Relaxed surfaces of GdIn6GaSe20 (P2)

Miller indices refer to the conventional cell with roughly a = 12.9 Å, b = 16.1 Å, c = 9.2 Å, beta = 124.4°. A slab's termination, or an adsorbate's site, needn't be the most stable one. Unless it was free, the lattice is the bulk crystal's, which may come from another functional.

A (20-1) slab (4 Ga, 4 Gd, 24 In and 80 Se atoms), relaxed in r2SCAN+rVV10 with the first 48 atoms held:
112
Lattice="15.3924 0 0 0 16.1468 0 0 0 25.5453" pbc="T T F"
Gd 1.022 0.095 10.158
Ga 9.37 2.003 10.533
In 9.281 14.224 10.545
In 1.603 4.037 10.593
In 9.287 6.028 10.621
In 1.6 8.08 10.613
In 9.292 10.118 10.617
In 1.581 12.108 10.627
Se 3.078 1.913 11.038
Se 10.804 3.916 11.193
Se 3.18 6.025 11.195
Se 10.888 8.045 11.176
Se 3.193 10.078 11.197
Se 10.873 12.139 11.165
Se 2.91 14.282 11.163
Se 7.115 1.987 11.314
Se 6.897 5.911 11.429
Se 14.588 7.839 11.424
Se 6.901 9.895 11.426
Se 14.557 11.824 11.433
Se 6.908 13.944 11.389
Se 13.989 15.8 11.44
Se 10.624 0.127 11.459
Se 14.578 3.772 11.457
Se 8.728 0.127 14.087
Se 4.774 3.772 14.088
Se 12.455 5.911 14.116
Se 4.764 7.839 14.121
Se 12.451 9.895 14.12
Se 4.795 11.824 14.113
Se 5.363 15.8 14.105
Se 12.237 1.987 14.231
Se 12.444 13.944 14.156
Se 0.766 10.078 14.348
Se 8.548 3.916 14.352
Se 0.779 6.025 14.351
Se 8.464 8.045 14.369
Se 8.479 12.139 14.381
Se 1.049 14.282 14.382
Se 0.881 1.913 14.507
In 10.065 6.028 14.924
In 2.36 8.08 14.932
In 10.06 10.118 14.928
In 2.378 12.108 14.918
Ga 9.982 2.003 15.012
In 2.356 4.037 14.952
In 10.071 14.224 15.001
Gd 2.938 0.095 15.387
Se 2.365 0.155 7.606
Se 13.675 3.751 7.701
Se 5.969 5.891 7.728
Se 13.655 7.808 7.729
Se 5.961 9.859 7.725
Se 13.7 11.791 7.717
Se 5.975 13.906 7.745
Se 14.331 15.777 7.734
Se 5.785 2.008 7.841
Se 2.075 3.928 7.969
Se 9.686 6.034 7.96
Se 1.98 8.061 7.981
Se 9.673 10.094 7.957
Se 2.009 12.161 7.997
Se 10.017 14.297 7.994
Se 9.812 1.911 8.123
In 3.581 6.043 8.523
In 11.253 8.086 8.531
In 3.577 10.126 8.527
In 11.293 12.103 8.524
Ga 3.531 2.023 8.611
In 11.254 4.043 8.555
In 3.614 14.235 8.592
Gd 11.881 0.105 8.999
Se 6.439 0.494 9.568
Se 14.133 2.337 9.586
Se 6.432 4.391 9.582
Se 14.12 6.374 9.587
Se 6.428 8.391 9.589
Se 14.129 10.329 9.586
Se 6.449 12.426 9.575
Se 14.15 14.213 9.596
Se 5.202 14.213 15.949
Se 12.913 0.494 15.977
Se 5.219 2.337 15.96
Se 12.92 4.391 15.964
Se 5.232 6.374 15.958
Se 12.924 8.392 15.956
Se 5.223 10.328 15.959
Se 12.903 12.426 15.97
Gd 7.47 0.105 16.546
Ga 0.428 2.023 16.934
In 8.098 4.043 16.99
In 0.379 6.043 17.022
In 8.099 8.086 17.014
In 0.382 10.127 17.018
In 8.059 12.103 17.021
In 0.346 14.235 16.953
Se 9.54 1.911 17.422
Se 1.951 12.162 17.548
Se 1.884 3.928 17.577
Se 9.666 6.034 17.586
Se 1.98 8.061 17.564
Se 9.679 10.094 17.588
Se 9.334 14.297 17.551
Se 13.567 2.009 17.704
Se 5.677 3.751 17.845
Se 13.383 5.891 17.817
Se 5.697 7.808 17.817
Se 13.391 9.86 17.82
Se 5.652 11.79 17.829
Se 13.377 13.906 17.8
Se 5.021 15.775 17.811
Se 1.594 0.155 17.939

A (10-1) slab (4 Ga, 4 Gd, 24 In and 80 Se atoms), relaxed in r2SCAN+rVV10 with the first 60 atoms held:
112
Lattice="10.9942 0 0 0 16.1468 0 0 0 33.2914" pbc="T T F"
Se 7.784 2.328 12.168
Se 7.784 6.369 12.168
Se 7.784 10.331 12.168
Se 7.784 14.222 12.168
Se 0.751 0.127 12.685
Se 0.451 3.916 12.797
Se 0.372 8.045 12.761
Se 0.378 12.139 12.779
Se 6.57 15.8 13.594
Se 7.067 7.839 13.929
Se 7.036 11.824 13.918
Gd 9.288 0.095 13.962
Se 7.039 3.772 13.95
In 1.351 6.028 14.144
In 1.345 10.118 14.145
Ga 1.232 2.003 14.167
In 1.312 14.224 14.21
In 9.508 4.037 14.654
In 9.493 8.08 14.668
In 9.47 12.108 14.669
Se 3.521 1.987 14.844
Se 3.766 5.911 14.878
Se 3.76 9.895 14.878
Se 3.734 13.944 14.903
Se 10.449 1.913 15.874
Se 10.24 14.282 15.878
Se 10.441 6.025 16.061
Se 10.45 10.078 16.071
Se 3.049 0.474 16.646
Se 3.049 4.392 16.646
Se 3.049 8.395 16.646
Se 3.049 12.426 16.646
Se 6.652 6.025 17.231
Se 6.643 10.078 17.221
Se 6.644 1.913 17.417
Se 6.853 14.282 17.414
Se 2.577 1.987 18.448
Se 2.333 5.911 18.414
Se 2.338 9.895 18.413
Se 2.365 13.944 18.388
In 7.584 4.037 18.638
In 7.599 8.08 18.623
In 7.622 12.108 18.622
Ga 4.866 2.003 19.124
In 4.747 6.028 19.148
In 4.753 10.118 19.147
In 4.787 14.224 19.082
Gd 7.804 0.095 19.329
Se 10.054 3.772 19.341
Se 10.026 7.839 19.362
Se 10.056 11.824 19.373
Se 10.523 15.8 19.698
Se 5.648 3.916 20.495
Se 5.726 8.045 20.53
Se 5.721 12.139 20.512
Se 5.347 0.127 20.607
Se 9.309 2.328 21.124
Se 9.309 6.369 21.124
Se 9.309 10.331 21.124
Se 9.309 14.222 21.124
Se 1.832 13.744 7.671
Se 1.387 4.098 8.023
Se 5.327 10.106 8.095
Se 5.168 6.057 8.253
Se 6.014 14.398 8.325
Se 5.288 1.947 8.433
Se 0.954 10.242 8.889
Se 0.518 12.538 9.195
Se 1.186 2.14 9.291
Se 0.854 5.932 9.422
In 3.603 14.236 9.411
In 6.274 12.117 9.519
In 6.124 8.122 9.606
In 6.128 4.087 9.66
In 3.291 10.181 9.887
Ga 3.428 2.011 10.018
In 3.272 6.043 10.162
Gd 6.34 0.161 10.447
Se 8.581 3.755 10.404
Se 8.525 7.801 10.396
Se 8.624 11.768 10.45
Se 9.055 15.75 10.764
Se 4.163 12.281 11.175
Se 3.674 16.066 11.272
Se 4.171 8.184 11.438
Se 4.16 3.903 11.479
Se 1.701 3.953 21.623
Se 2.296 16.085 21.658
Se 2.129 7.786 21.867
Se 2.208 12.186 21.913
Se 8.08 15.761 22.575
Ga 2.472 2.011 22.854
Se 8.422 3.741 22.857
Se 8.665 7.821 22.911
Se 8.72 11.793 22.945
Gd 10.813 16.114 22.933
In 2.999 10.021 23.118
In 2.81 5.67 23.307
Se 4.835 2.278 23.466
In 10.85 4.036 23.624
In 0.113 8.032 23.637
In 0.205 12.086 23.602
In 3.081 14.491 23.629
Se 5.426 9.873 23.814
Se 5.392 13.618 24.403
Se 4.78 4.517 24.472
Se 0.924 1.918 24.725
Se 4.663 0.463 24.92
Se 0.75 14.276 24.913
Se 1.095 10.014 25.017
Se 0.811 5.944 25.101
Se 4.923 11.553 25.401
